Relaxed structures: Ti3S5Te

In Ti3S5Te, one Te atom in 4 was replaced by P or Sb. All runs used one cell of 36 atoms, in which the atoms and the lattice relaxed.

Ti3S5Te (P3m1), relaxed in r2SCAN+D3(BJ):
{"group": "P3m1", "cell": {"a": 3.453, "c": 17.704}, "sites": [["S", "1b", "1/3", "2/3", 0.5997], ["S", "1b", "1/3", "2/3", 0.9194], ["S", "1c", "2/3", "1/3", 0.0762], ["S", "1c", "2/3", "1/3", 0.4365], ["S", "1c", "2/3", "1/3", 0.7563], ["Te", "1b", "1/3", "2/3", 0.2557], ["Ti", "1a", 0, 0, 0.3643], ["Ti", "1a", 0, 0, 0.6783], ["Ti", "1a", 0, 0, 0.9973]]}

Ti3S5Te (P3m1), relaxed in rVV10:
{"group": "P3m1", "cell": {"a": 3.494, "c": 17.803}, "sites": [["S", "1b", "1/3", "2/3", 0.0814], ["S", "1b", "1/3", "2/3", 0.4006], ["S", "1c", "2/3", "1/3", 0.243], ["S", "1c", "2/3", "1/3", 0.5628], ["S", "1c", "2/3", "1/3", 0.9235], ["Te", "1b", "1/3", "2/3", 0.7456], ["Ti", "1a", 0, 0, 0.003], ["Ti", "1a", 0, 0, 0.3214], ["Ti", "1a", 0, 0, 0.6351]]}

Ti3S5Te (P3m1), relaxed in HSE06+D3(BJ):
{"group": "P3m1", "cell": {"a": 3.398, "c": 17.047}, "sites": [["S", "1a", 0, 0, 0.0809], ["S", "1a", 0, 0, 0.4385], ["S", "1a", 0, 0, 0.7592], ["S", "1c", "2/3", "1/3", 0.5963], ["S", "1c", "2/3", "1/3", 0.9178], ["Te", "1c", "2/3", "1/3", 0.2514], ["Ti", "1b", "1/3", "2/3", 0.3627], ["Ti", "1b", "1/3", "2/3", 0.678], ["Ti", "1b", "1/3", "2/3", 0.9988]]}

P substituting for Te in Ti3S5Te (P3m1), 1 in 4, relaxed in r2SCAN+D3(BJ):
{"group": "P3m1", "cell": {"a": 6.859, "c": 17.719}, "sites": [["P", "1a", 0, 0, 0.7249], ["S", "1a", 0, 0, 0.0809], ["S", "1a", 0, 0, 0.401], ["S", "1c", "2/3", "1/3", 0.2434], ["S", "1c", "2/3", "1/3", 0.5684], ["S", "1c", "2/3", "1/3", 0.9235], ["S", "3d", 0.0009, 0.5004, 0.0804], ["S", "3d", 0.1659, 0.3318, 0.9227], ["S", "3d", "1/6", 0.3333, 0.2435], ["S", "3d", 0.1693, 0.3386, 0.5628], ["S", "3d", 0.5001, 0.0002, 0.4009], ["Te", "3d", 0.5003, 0.0006, 0.748], ["Ti", "1b", "1/3", "2/3", 0.0009], ["Ti", "1b", "1/3", "2/3", 0.3222], ["Ti", "1b", "1/3", "2/3", 0.6366], ["Ti", "3d", 0.319, 0.1595, 0.6384], ["Ti", "3d", 0.3333, 0.1667, 0.3219], ["Ti", "3d", 0.3334, 0.1667, 0.0025]]}

P substituting for Te in Ti3S5Te (P3m1), 1 in 4, relaxed in rVV10:
{"group": "P3m1", "cell": {"a": 6.939, "c": 17.817}, "sites": [["P", "1a", 0, 0, 0.725], ["S", "1a", 0, 0, 0.0818], ["S", "1a", 0, 0, 0.4013], ["S", "1c", "2/3", "1/3", 0.2427], ["S", "1c", "2/3", "1/3", 0.5683], ["S", "1c", "2/3", "1/3", 0.9233], ["S", "3d", 0.001, 0.5005, 0.0812], ["S", "3d", 0.1658, 0.3316, 0.9224], ["S", "3d", 0.1667, 0.3334, 0.2428], ["S", "3d", 0.1695, 0.3389, 0.5619], ["S", "3d", 0.5001, 0.0003, 0.4013], ["Te", "3d", 0.5002, 0.0004, 0.7494], ["Ti", "1b", "1/3", "2/3", 0.001], ["Ti", "1b", "1/3", "2/3", 0.3221], ["Ti", "1b", "1/3", "2/3", 0.6359], ["Ti", "3d", 0.3177, 0.1589, 0.6378], ["Ti", "3d", 0.3333, 0.1666, 0.3216], ["Ti", "3d", 0.3335, 0.1668, 0.0029]]}

P substituting for Te in Ti3S5Te (P3m1), 1 in 4, relaxed in HSE06+D3(BJ):
{"group": "P3m1", "cell": {"a": 6.746, "c": 17.052}, "sites": [["P", "1a", 0, 0, 0.7309], ["S", "1a", 0, 0, 0.0828], ["S", "1a", 0, 0, 0.4043], ["S", "1c", "2/3", "1/3", 0.2402], ["S", "1c", "2/3", "1/3", 0.5662], ["S", "1c", "2/3", "1/3", 0.9189], ["S", "3d", 0.0013, 0.5006, 0.082], ["S", "3d", 0.1655, 0.3309, 0.9178], ["S", "3d", 0.1667, 0.3334, 0.2403], ["S", "3d", 0.169, 0.3381, 0.5609], ["S", "3d", 0.5002, 0.0004, 0.4042], ["Te", "3d", 0.5004, 0.0008, 0.7522], ["Ti", "1b", "1/3", "2/3", 0.3224], ["Ti", "1b", "1/3", "2/3", 0.6382], ["Ti", "1b", "1/3", "2/3", 0.9991], ["Ti", "3d", 0.3197, 0.1598, 0.6402], ["Ti", "3d", 0.3331, 0.1666, 0.0009], ["Ti", "3d", 0.3334, 0.1667, 0.3221]]}

Sb substituting for Te in Ti3S5Te (P3m1), 1 in 4, relaxed in r2SCAN+D3(BJ):
{"group": "P3m1", "cell": {"a": 6.878, "c": 17.779}, "sites": [["S", "1a", 0, 0, 0.0811], ["S", "1a", 0, 0, 0.4], ["S", "1c", "2/3", "1/3", 0.2434], ["S", "1c", "2/3", "1/3", 0.5615], ["S", "1c", "2/3", "1/3", 0.9243], ["S", "3d", 0.0001, 0.5001, 0.3999], ["S", "3d", 0.0002, 0.5001, 0.0812], ["S", "3d", 0.1664, 0.3328, 0.9244], ["S", "3d", 0.1666, 0.3332, 0.5625], ["S", "3d", 0.1666, 0.3332, 0.2434], ["Sb", "1a", 0, 0, 0.751], ["Te", "3d", 0.0007, 0.5004, 0.7444], ["Ti", "1b", "1/3", "2/3", 0.0025], ["Ti", "1b", "1/3", "2/3", 0.3213], ["Ti", "1b", "1/3", "2/3", 0.6355], ["Ti", "3d", 0.3334, 0.1667, 0.3214], ["Ti", "3d", 0.3337, 0.1669, 0.0035], ["Ti", "3d", 0.3343, 0.1672, 0.6342]]}

Sb substituting for Te in Ti3S5Te (P3m1), 1 in 4, relaxed in rVV10:
{"group": "P3m1", "cell": {"a": 6.96, "c": 17.889}, "sites": [["S", "1a", 0, 0, 0.0818], ["S", "1a", 0, 0, 0.4002], ["S", "1c", "2/3", "1/3", 0.2427], ["S", "1c", "2/3", "1/3", 0.5607], ["S", "1c", "2/3", "1/3", 0.924], ["S", "3d", 0.0001, 0.5001, 0.4002], ["S", "3d", 0.0003, 0.5001, 0.0819], ["S", "3d", 0.1664, 0.3327, 0.9241], ["S", "3d", 0.1665, 0.333, 0.562], ["S", "3d", 0.1666, 0.3332, 0.2427], ["Sb", "1a", 0, 0, 0.7526], ["Te", "3d", 0.0007, 0.5004, 0.7454], ["Ti", "1b", "1/3", "2/3", 0.0024], ["Ti", "1b", "1/3", "2/3", 0.321], ["Ti", "1b", "1/3", "2/3", 0.6347], ["Ti", "3d", 0.3334, 0.1667, 0.3211], ["Ti", "3d", 0.3339, 0.167, 0.0039], ["Ti", "3d", 0.3346, 0.1673, 0.6337]]}

Sb substituting for Te in Ti3S5Te (P3m1), 1 in 4, relaxed in HSE06+D3(BJ):
{"group": "P3m1", "cell": {"a": 6.76, "c": 17.122}, "sites": [["S", "1a", 0, 0, 0.0828], ["S", "1a", 0, 0, 0.4033], ["S", "1c", "2/3", "1/3", 0.2402], ["S", "1c", "2/3", "1/3", 0.5595], ["S", "1c", "2/3", "1/3", 0.9195], ["S", "3d", 0.0001, 0.5, 0.0829], ["S", "3d", 0.0002, 0.5001, 0.4032], ["S", "3d", 0.1663, 0.3327, 0.9197], ["S", "3d", 0.1666, 0.3332, 0.5605], ["S", "3d", 0.1666, 0.3332, 0.2402], ["Sb", "1a", 0, 0, 0.7555], ["Te", "3d", 0.0008, 0.5004, 0.749], ["Ti", "1b", "1/3", "2/3", 0.0013], ["Ti", "1b", "1/3", "2/3", 0.3214], ["Ti", "1b", "1/3", "2/3", 0.6371], ["Ti", "3d", 0.3334, 0.1667, 0.3215], ["Ti", "3d", 0.3334, 0.1667, 0.0019], ["Ti", "3d", 0.3344, 0.1672, 0.636]]}
